Relaxed crystal structures

Cs3TaO4 (Pmmn), relaxed in r2SCAN+rVV10:
{"group": "Pmmn", "origin": 2, "cell": {"a": 6.413, "b": 9.069, "c": 6.704}, "sites": [["Cs", "2a", 0.25, 0.25, 0.1982], ["Cs", "4e", 0.25, 0.0037, 0.7165], ["Ta", "2b", 0.25, 0.75, 0.288], ["O", "4e", 0.25, 0.5791, 0.136], ["O", "4f", 0.5175, 0.25, 0.5471]]}

Cs2Ta(O2)F5 (P1), relaxed in r2SCAN+rVV10:
{"group": "P1", "cell": {"a": 6.519, "b": 6.362, "c": 5.048, "alpha": 92.07, "beta": 88.54, "gamma": 120.33}, "sites": [["Cs", "1a", 0.333, 0.68, 0.69], ["Cs", "1a", 0.6534, 0.3411, 0.3446], ["Ta", "1a", -0.0053, 0.0127, 0.0296], ["O", "1a", 0.0383, 0.2292, 0.335], ["O", "1a", 0.233, 0.3462, 0.1416], ["F", "1a", 0.6897, 0.8187, 0.2223], ["F", "1a", 0.2474, 0.098, 0.7586], ["F", "1a", 0.1349, 0.8506, 0.2092], ["F", "1a", 0.8266, 0.1343, 0.8307], ["F", "1a", 0.8381, 0.7103, 0.8015]]}

Cs3TaO3(O2) (Pnma), relaxed in r2SCAN+rVV10:
{"group": "Pnma", "cell": {"a": 8.99, "b": 9.761, "c": 9.25}, "sites": [["Cs", "4c", 0.1739, 0.25, 0.023], ["Cs", "8d", 0.0317, 0.5367, 0.2693], ["Ta", "4c", 0.2404, 0.25, 0.5016], ["O", "4c", 0.0142, 0.25, 0.4698], ["O", "4c", 0.0946, 0.25, 0.3279], ["O", "4c", 0.2216, 0.25, 0.7027], ["O", "8d", 0.1522, 0.594, 0.9648]]}

Cs6Ta5Nb(O2)F34 (P1), relaxed in r2SCAN+rVV10:
{"group": "P1", "cell": {"a": 7.747, "b": 13.461, "c": 7.998, "alpha": 89.68, "beta": 89.16, "gamma": 89.76}, "sites": [["Cs", "1a", 0, 0, 0.5], ["Cs", "1a", 0.4985, 0.5006, 0.4475], ["Cs", "1a", 0.498, 0.1605, 0.8016], ["Cs", "1a", 0.0005, 0.6627, 0.7757], ["Cs", "1a", -0.0023, 0.341, 0.1083], ["Cs", "1a", 0.497, 0.8371, 0.1126], ["Ta", "1a", 0.4969, 0.4997, -0.0523], ["Ta", "1a", 0.4952, 0.1688, 0.2998], ["Ta", "1a", -0.0045, 0.6695, 0.2771], ["Ta", "1a", -0.0033, 0.3327, 0.6063], ["Ta", "1a", 0.4973, 0.828, 0.6123], ["Nb", "1a", 0.9918, 0.9835, -0.0108], ["O", "1a", 0.9776, 0.124, 0.0147], ["O", "1a", 0.0943, 0.0951, 0.8747], ["F", "1a", 0.8415, 0.9516, 0.1754], ["F", "1a", 0.0939, 0.8921, 0.8322], ["F", "1a", 0.1746, 0.9585, 0.142], ["F", "1a", 0.7886, -0.0266, 0.8565], ["F", "1a", 0.4315, 0.6119, 0.0785], ["F", "1a", 0.3675, 0.4171, 0.098], ["F", "1a", 0.6926, 0.4819, 0.0871], ["F", "1a", 0.5604, 0.3865, 0.8181], ["F", "1a", 0.6288, 0.5807, 0.7978], ["F", "1a", 0.3007, 0.5174, 0.8089], ["F", "1a", 0.4441, 0.2769, 0.4455], ["F", "1a", 0.3644, 0.0843, 0.4457], ["F", "1a", 0.6949, 0.1385, 0.4278], ["F", "1a", 0.5373, 0.0608, 0.1512], ["F", "1a", 0.6345, 0.2506, 0.1565], ["F", "1a", 0.3007, 0.2011, 0.1676], ["F", "1a", 0.9363, 0.7765, 0.422], ["F", "1a", 0.8658, 0.5821, 0.418], ["F", "1a", 0.1948, 0.6458, 0.4083], ["F", "1a", 0.0579, 0.5621, 0.1335], ["F", "1a", 0.1195, 0.7567, 0.1298], ["F", "1a", 0.7988, 0.6948, 0.1415], ["F", "1a", 0.9319, 0.4401, 0.7494], ["F", "1a", 0.8545, 0.2464, 0.7371], ["F", "1a", 0.1866, 0.3058, 0.7488], ["F", "1a", 0.0625, 0.2251, 0.4649], ["F", "1a", 0.133, 0.4199, 0.4701], ["F", "1a", 0.8074, 0.36, 0.4628], ["F", "1a", 0.4383, 0.9356, 0.7573], ["F", "1a", 0.3625, 0.7405, 0.7493], ["F", "1a", 0.6895, 0.7942, 0.7476], ["F", "1a", 0.5582, 0.7239, 0.4612], ["F", "1a", 0.632, 0.9172, 0.48], ["F", "1a", 0.3017, 0.8549, 0.4771]]}

Cs5InTa6F36 (P1), relaxed in r2SCAN:
{"group": "P1", "cell": {"a": 7.837, "b": 13.555, "c": 8.088, "alpha": 90.09, "beta": 90.11, "gamma": 89.97}, "sites": [["In", "1a", 0.0402, -0.0036, 0.4958], ["Cs", "1a", 0.4999, 0.4994, 0.5], ["Cs", "1a", 0.5038, 0.1667, 0.8361], ["Cs", "1a", 0.003, 0.667, 0.8351], ["Cs", "1a", 0.0004, 0.333, 0.1661], ["Cs", "1a", 0.499, 0.8342, 0.1589], ["Ta", "1a", 0.5014, 0.5003, 0], ["Ta", "1a", 0.499, 0.1645, 0.3361], ["Ta", "1a", 0, 0.67, 0.3352], ["Ta", "1a", 0.0013, 0.3293, 0.666], ["Ta", "1a", 0.5023, 0.8361, 0.6591], ["Ta", "1a", -0.0012, -0.0001, 0.0037], ["F", "1a", 0.9356, 0.1091, 0.1391], ["F", "1a", 0.8634, 0.9145, 0.1366], ["F", "1a", 0.1841, 0.9762, 0.1545], ["F", "1a", 0.0676, 0.8914, 0.8687], ["F", "1a", 0.1383, 0.0828, 0.8699], ["F", "1a", 0.81, 0.0233, 0.8615], ["F", "1a", 0.4403, 0.609, 0.1377], ["F", "1a", 0.3678, 0.4164, 0.1375], ["F", "1a", 0.6929, 0.476, 0.1402], ["F", "1a", 0.5623, 0.3916, 0.862], ["F", "1a", 0.6349, 0.5844, 0.8626], ["F", "1a", 0.3099, 0.5244, 0.8597], ["F", "1a", 0.4398, 0.2717, 0.4782], ["F", "1a", 0.3578, 0.0798, 0.4691], ["F", "1a", 0.6874, 0.1361, 0.4759], ["F", "1a", 0.5543, 0.0573, 0.193], ["F", "1a", 0.6329, 0.2495, 0.2018], ["F", "1a", 0.3072, 0.1925, 0.1978], ["F", "1a", 0.9473, 0.7819, 0.4696], ["F", "1a", 0.8645, 0.5894, 0.4768], ["F", "1a", 0.1914, 0.6437, 0.4746], ["F", "1a", 0.0569, 0.5593, 0.2001], ["F", "1a", 0.1352, 0.7507, 0.1938], ["F", "1a", 0.8077, 0.6937, 0.1962], ["F", "1a", 0.9445, 0.4404, 0.8005], ["F", "1a", 0.8684, 0.2488, 0.8097], ["F", "1a", 0.1949, 0.3068, 0.804], ["F", "1a", 0.0572, 0.2177, 0.5324], ["F", "1a", 0.1337, 0.4111, 0.5234], ["F", "1a", 0.8082, 0.3538, 0.5279], ["F", "1a", 0.446, 0.9434, 0.8018], ["F", "1a", 0.3681, 0.7514, 0.7954], ["F", "1a", 0.6942, 0.8078, 0.7952], ["F", "1a", 0.5519, 0.7281, 0.5157], ["F", "1a", 0.6344, 0.9189, 0.5204], ["F", "1a", 0.3047, 0.8658, 0.5258]]}

Cs2TaF7 (P1), relaxed in r2SCAN:
{"group": "P1", "cell": {"a": 6.337, "b": 6.869, "c": 5.125, "alpha": 79.63, "beta": 91.88, "gamma": 117.63}, "sites": [["Cs", "1a", 0.333, 0.667, 0.67], ["Cs", "1a", 0.6879, 0.3523, 0.3436], ["Ta", "1a", -0.0163, -0.0145, -0.0708], ["F", "1a", 0.8803, 0.6902, 0.8191], ["F", "1a", 0.6746, 0.8006, 0.1262], ["F", "1a", 0.2655, 0.0614, 0.7082], ["F", "1a", 0.862, 0.0223, 0.5788], ["F", "1a", 0.2348, 0.2346, 0.0722], ["F", "1a", 0.0957, 0.8284, 0.21], ["F", "1a", 0.8649, 0.2045, 0.932]]}

Cs3InTa2F14 (P21/m), relaxed in r2SCAN:
{"group": "P2_1/m", "cell": {"a": 10.794, "b": 5.864, "c": 12.619, "beta": 90.88}, "sites": [["Cs", "2e", 0.0539, 0.25, 0.3437], ["Cs", "2e", 0.5545, 0.25, 0.1509], ["Cs", "2e", 0.6192, 0.25, 0.56], ["In", "2e", 0.1307, 0.25, 0.9511], ["Ta", "2e", 0.2534, 0.25, 0.632], ["Ta", "2e", 0.7616, 0.25, 0.8792], ["F", "2e", 0.0946, 0.25, 0.7024], ["F", "2e", 0.2945, 0.25, 0.7845], ["F", "2e", 0.3325, 0.25, 0.488], ["F", "2e", 0.6035, 0.25, 0.8034], ["F", "2e", 0.8063, 0.25, 0.7297], ["F", "2e", 0.8449, 0.25, 0.0215], ["F", "4f", 0.125, 0.0077, 0.1325], ["F", "4f", 0.1632, 0.0088, 0.557], ["F", "4f", 0.3323, 0.5139, 0.0452], ["F", "4f", 0.3768, 0.0076, 0.6462]]}

Cs5TlTa5VF36 (P-1), relaxed in r2SCAN:
{"group": "P-1", "cell": {"a": 7.802, "b": 13.516, "c": 8.04, "alpha": 90.12, "beta": 89.92, "gamma": 89.99}, "sites": [["Tl", "1b", 0, 0, 0.5], ["Cs", "1h", 0.5, 0.5, 0.5], ["Cs", "2i", 0.5006, 0.1684, 0.8412], ["Cs", "2i", 0.0001, 0.3354, 0.1566], ["V", "1e", 0.5, 0.5, 0], ["Ta", "1a", 0, 0, 0], ["Ta", "2i", 0.5001, 0.1638, 0.34], ["Ta", "2i", 0.0003, 0.3296, 0.6579], ["F", "2i", 0.9391, 0.1091, 0.1389], ["F", "2i", 0.8675, 0.9157, 0.1403], ["F", "2i", 0.193, 0.9765, 0.1399], ["F", "2i", 0.4407, 0.6016, 0.1297], ["F", "2i", 0.3766, 0.4196, 0.1285], ["F", "2i", 0.6819, 0.4785, 0.1292], ["F", "2i", 0.4451, 0.2719, 0.4836], ["F", "2i", 0.3595, 0.0807, 0.4747], ["F", "2i", 0.6923, 0.1343, 0.4781], ["F", "2i", 0.556, 0.0562, 0.1961], ["F", "2i", 0.6368, 0.2485, 0.2045], ["F", "2i", 0.3094, 0.1938, 0.2004], ["F", "2i", 0.9452, 0.4412, 0.7936], ["F", "2i", 0.8644, 0.2498, 0.8024], ["F", "2i", 0.1935, 0.306, 0.7971], ["F", "2i", 0.0541, 0.2172, 0.5236], ["F", "2i", 0.1352, 0.4106, 0.5144], ["F", "2i", 0.8074, 0.3554, 0.5191]]}

Cs6Ta5NbBrF35 (P1), relaxed in r2SCAN+rVV10:
{"group": "P1", "cell": {"a": 7.77, "b": 13.694, "c": 8.076, "alpha": 89.63, "beta": 90.75, "gamma": 90.23}, "sites": [["Cs", "1a", 0.005, 0.99, 0.52], ["Cs", "1a", 0.5044, 0.4959, 0.5411], ["Cs", "1a", 0.4929, 0.1567, 0.9057], ["Cs", "1a", 0.001, 0.6529, 0.8574], ["Cs", "1a", 0.0049, 0.3588, 0.2249], ["Cs", "1a", 0.5074, 0.8328, 0.2004], ["Ta", "1a", 0.5003, 0.4997, 0.0399], ["Ta", "1a", 0.4866, 0.1707, 0.4107], ["Ta", "1a", 0.0064, 0.6687, 0.3618], ["Ta", "1a", -0.0044, 0.3261, 0.7144], ["Ta", "1a", 0.5048, 0.8238, 0.6976], ["Nb", "1a", 0.006, 0.9769, 1.0001], ["Br", "1a", 0.9031, 0.1209, 0.1614], ["F", "1a", 0.8776, 0.8941, 0.1429], ["F", "1a", 0.1986, 0.9657, 0.1466], ["F", "1a", 0.0754, 0.8693, 0.8707], ["F", "1a", 0.1366, 0.0609, 0.8608], ["F", "1a", 0.8134, -0.005, 0.8556], ["F", "1a", 0.4414, 0.6135, 0.161], ["F", "1a", 0.3705, 0.4236, 0.1935], ["F", "1a", 0.6968, 0.4843, 0.1819], ["F", "1a", 0.5578, 0.385, 0.9212], ["F", "1a", 0.632, 0.5756, 0.888], ["F", "1a", 0.3035, 0.515, 0.8989], ["F", "1a", 0.4403, 0.2727, 0.5638], ["F", "1a", 0.3571, 0.0853, 0.55], ["F", "1a", 0.6892, 0.1373, 0.5332], ["F", "1a", 0.5224, 0.0641, 0.2636], ["F", "1a", 0.6149, 0.2589, 0.2763], ["F", "1a", 0.2887, 0.2034, 0.2802], ["F", "1a", 0.9381, 0.77, 0.507], ["F", "1a", 0.8771, 0.5768, 0.4888], ["F", "1a", 0.1986, 0.6406, 0.5034], ["F", "1a", 0.0757, 0.5685, 0.2133], ["F", "1a", 0.1399, 0.7583, 0.2356], ["F", "1a", 0.8126, 0.6913, 0.2201], ["F", "1a", 0.9349, 0.4325, 0.855], ["F", "1a", 0.8413, 0.2443, 0.8311], ["F", "1a", 0.1759, 0.2948, 0.8679], ["F", "1a", 0.0571, 0.2221, 0.5727], ["F", "1a", 0.1412, 0.4118, 0.59], ["F", "1a", 0.813, 0.3606, 0.5642], ["F", "1a", 0.4486, 0.9289, 0.8409], ["F", "1a", 0.3701, 0.738, 0.8307], ["F", "1a", 0.699, 0.796, 0.8364], ["F", "1a", 0.5639, 0.7181, 0.5562], ["F", "1a", 0.6367, 0.9081, 0.559], ["F", "1a", 0.3102, 0.8505, 0.5579]]}

Cs6Ta5NbBrF35 (P1), relaxed in r2SCAN+rVV10:
{"group": "P1", "cell": {"a": 7.848, "b": 13.553, "c": 8.067, "alpha": 90.24, "beta": 89.18, "gamma": 90.53}, "sites": [["Cs", "1a", 0.985, 0.002, 0.48], ["Cs", "1a", 0.5071, 0.4961, 0.504], ["Cs", "1a", 0.4859, 0.1704, 0.87], ["Cs", "1a", 0.0025, 0.6687, 0.8293], ["Cs", "1a", 0.0064, 0.3283, 0.1762], ["Cs", "1a", 0.5426, 0.8025, 0.1698], ["Ta", "1a", 0.5061, 0.4937, 0.0021], ["Ta", "1a", 0.5079, 0.1704, 0.3745], ["Ta", "1a", 0.0215, 0.657, 0.3337], ["Ta", "1a", -0.0019, 0.3343, 0.6761], ["Ta", "1a", 0.4962, 0.8339, 0.6604], ["Nb", "1a", 0.9766, 0.0047, 0.9622], ["Br", "1a", 0.2424, 0.9776, 0.1249], ["F", "1a", 0.919, 0.1112, 0.1062], ["F", "1a", 0.8601, 0.9162, 0.1085], ["F", "1a", 0.7793, 0.0262, 0.8355], ["F", "1a", 0.0329, 0.8979, 0.8178], ["F", "1a", 0.1034, 0.0908, 0.8207], ["F", "1a", 0.4465, 0.5932, 0.1612], ["F", "1a", 0.3772, 0.4013, 0.1306], ["F", "1a", 0.7014, 0.4668, 0.1315], ["F", "1a", 0.5658, 0.3928, 0.8477], ["F", "1a", 0.633, 0.5882, 0.8746], ["F", "1a", 0.3121, 0.5244, 0.8729], ["F", "1a", 0.4419, 0.2761, 0.5184], ["F", "1a", 0.3657, 0.083, 0.4997], ["F", "1a", 0.6918, 0.1469, 0.5211], ["F", "1a", 0.586, 0.0653, 0.2367], ["F", "1a", 0.6432, 0.2586, 0.2424], ["F", "1a", 0.3222, 0.1978, 0.2318], ["F", "1a", 0.9481, 0.7717, 0.4513], ["F", "1a", 0.8778, 0.5796, 0.4761], ["F", "1a", 0.2034, 0.6407, 0.4842], ["F", "1a", 0.0868, 0.5428, 0.2114], ["F", "1a", 0.1595, 0.7354, 0.1886], ["F", "1a", 0.8373, 0.672, 0.1825], ["F", "1a", 0.9411, 0.445, 0.8125], ["F", "1a", 0.8586, 0.2533, 0.8162], ["F", "1a", 0.1857, 0.3086, 0.8175], ["F", "1a", 0.0555, 0.2261, 0.5349], ["F", "1a", 0.1386, 0.4174, 0.5396], ["F", "1a", 0.8113, 0.3607, 0.5351], ["F", "1a", 0.4426, 0.95, 0.7804], ["F", "1a", 0.3621, 0.7566, 0.8117], ["F", "1a", 0.6873, 0.8124, 0.8003], ["F", "1a", 0.5572, 0.719, 0.5342], ["F", "1a", 0.6347, 0.9088, 0.5092], ["F", "1a", 0.3061, 0.8509, 0.5201]]}
